Relaxed structures: GaAs0.75Sb0.25/In0.5625Al0.25Ga0.1875As0.9375Sb0.0625 on AlAs0.875Sb0.125(001)

Each layer is strained to the substrate's lattice, and an alloy is one quasirandom cell.

Bulk In0.5625Al0.25Ga0.1875As0.9375Sb0.0625, strained in its (001) plane (4 Al, 15 As, 3 Ga, 9 In and 1 Sb atoms), relaxed in r2SCAN+rVV10:
32
Lattice="8.1006 0 0 0 8.1006 0 0 0 12.2409" pbc="T T T"
In 0.035 4.09 0.722
Al 4.013 4.089 0.721
In 0.051 8.064 0.74
Al 4.01 8.074 0.731
As 5.972 0.001 2.173
As 5.976 4.05 2.153
As 2.124 4.156 2.273
As 2.143 7.994 2.286
In 2.072 2.022 3.774
In 6.018 2.039 3.794
Ga 2.075 6.078 3.773
In 6.026 6.062 3.791
As 0.116 6.1 5.211
As 0.006 1.991 5.33
As 3.926 6 5.349
As 4.028 2.098 5.472
In 0.137 4.083 6.847
Al 3.914 4.084 6.854
In 0.043 8.056 6.946
In 4.016 8.06 6.945
Sb 5.988 4.144 8.402
As 2.137 4.048 8.532
As 6.069 7.999 8.516
As 2.042 0.007 8.622
Al 2.076 2.044 9.981
Ga 2.073 6.064 9.969
Ga 6.027 6.127 10.043
In 6.019 1.967 10.066
As 0.014 6.079 11.306
As 0.125 2.027 11.417
As 4.03 6.09 11.499
As 3.909 2.025 11.616

A superlattice of the two layers (6 Al, 41 As, 28 Ga, 14 In and 7 Sb atoms), relaxed in r2SCAN:
96
Lattice="8.1006 0 0 0 8.1006 0 0 0 35.7609" pbc="T T T"
Ga 0.09 4.041 0.605
Ga 0.012 0.013 0.696
Ga 3.961 4.073 0.703
Ga 4.047 8.09 0.786
As 1.997 0.018 2.139
As 1.99 4.032 2.129
As 6.112 0.009 2.165
Sb 6.11 4.063 2.157
Ga 1.943 6.075 3.487
Ga 2.014 2.022 3.57
Ga 6.193 6.176 3.645
Ga 6.088 1.951 3.684
As 0.047 2.011 5.046
As 4.005 2.007 5.035
Sb 4.012 6.086 5.042
As 0.074 6.092 5.055
Ga 0.088 4.046 6.449
Ga 0.107 0.006 6.467
Ga 3.941 0.089 6.542
Ga 3.958 3.953 6.521
As 2.003 0.017 7.992
Sb 6.092 0.014 7.997
As 2.004 4.034 7.986
Sb 6.091 4.034 7.999
Ga 2.003 2.013 9.409
Ga 2.018 6.089 9.394
Ga 6.094 2.024 9.608
Ga 6.075 6.075 9.585
As 0.057 2.01 10.906
As 3.992 2.012 10.876
As 0.05 6.089 10.911
As 3.992 6.09 10.883
Ga 3.934 4.047 12.247
Ga 0.025 0.019 12.344
Ga 4.017 0.005 12.316
Ga 0.106 4.032 12.271
As 6.06 0.033 13.72
Sb 6.061 4.031 13.727
As 2.032 0.014 13.757
As 2.029 4.03 13.762
Ga 1.987 6.078 15.117
Ga 2.049 2.013 15.202
Ga 6.12 6.177 15.165
Ga 6.026 1.94 15.28
As 0.013 6.105 16.527
As 0.014 1.993 16.563
As 4.007 2.002 16.742
Sb 4.04 6.086 16.714
In 0.011 4.061 18.13
Al 4.029 3.957 18.237
In 0.03 8.085 18.204
Al 4.023 0.08 18.266
As 5.999 4.02 19.647
As 5.986 0.021 19.691
As 2.091 4.111 19.721
As 2.118 8.03 19.761
Ga 2.071 6.068 21.209
In 2.036 2.023 21.287
In 6.04 2.042 21.322
In 6.024 6.05 21.267
As 0.123 6.092 22.677
As 3.913 5.994 22.809
As 0.005 1.987 22.869
As 4.017 2.098 22.956
In 0.139 4.096 24.347
Al 3.907 4.086 24.328
In 0.044 8.03 24.445
In 4.016 8.052 24.42
Sb 5.977 4.156 25.879
As 2.146 4.05 26.017
As 6.063 7.997 26.007
As 2.05 0.003 26.11
Al 2.081 2.046 27.465
In 6.018 1.98 27.547
Ga 2.078 6.061 27.453
Ga 6.024 6.126 27.533
As 0.019 6.067 28.783
As 0.13 2.043 28.896
As 4.028 6.086 28.987
As 3.909 2.028 29.108
In 0.063 8.064 30.434
In 0.05 4.096 30.466
Al 4.013 4.095 30.459
Al 4.009 8.068 30.453
As 5.979 4.062 31.883
As 5.99 8.095 31.86
As 2.137 4.176 32.033
As 2.135 7.978 32
In 2.079 2.005 33.477
In 6.028 2.022 33.482
Ga 2.069 6.101 33.549
In 6.05 6.084 33.506
As 0.01 2.004 35.029
As 0.096 6.098 35.007
As 3.971 6.103 35.086
As 4.047 2.008 35.16
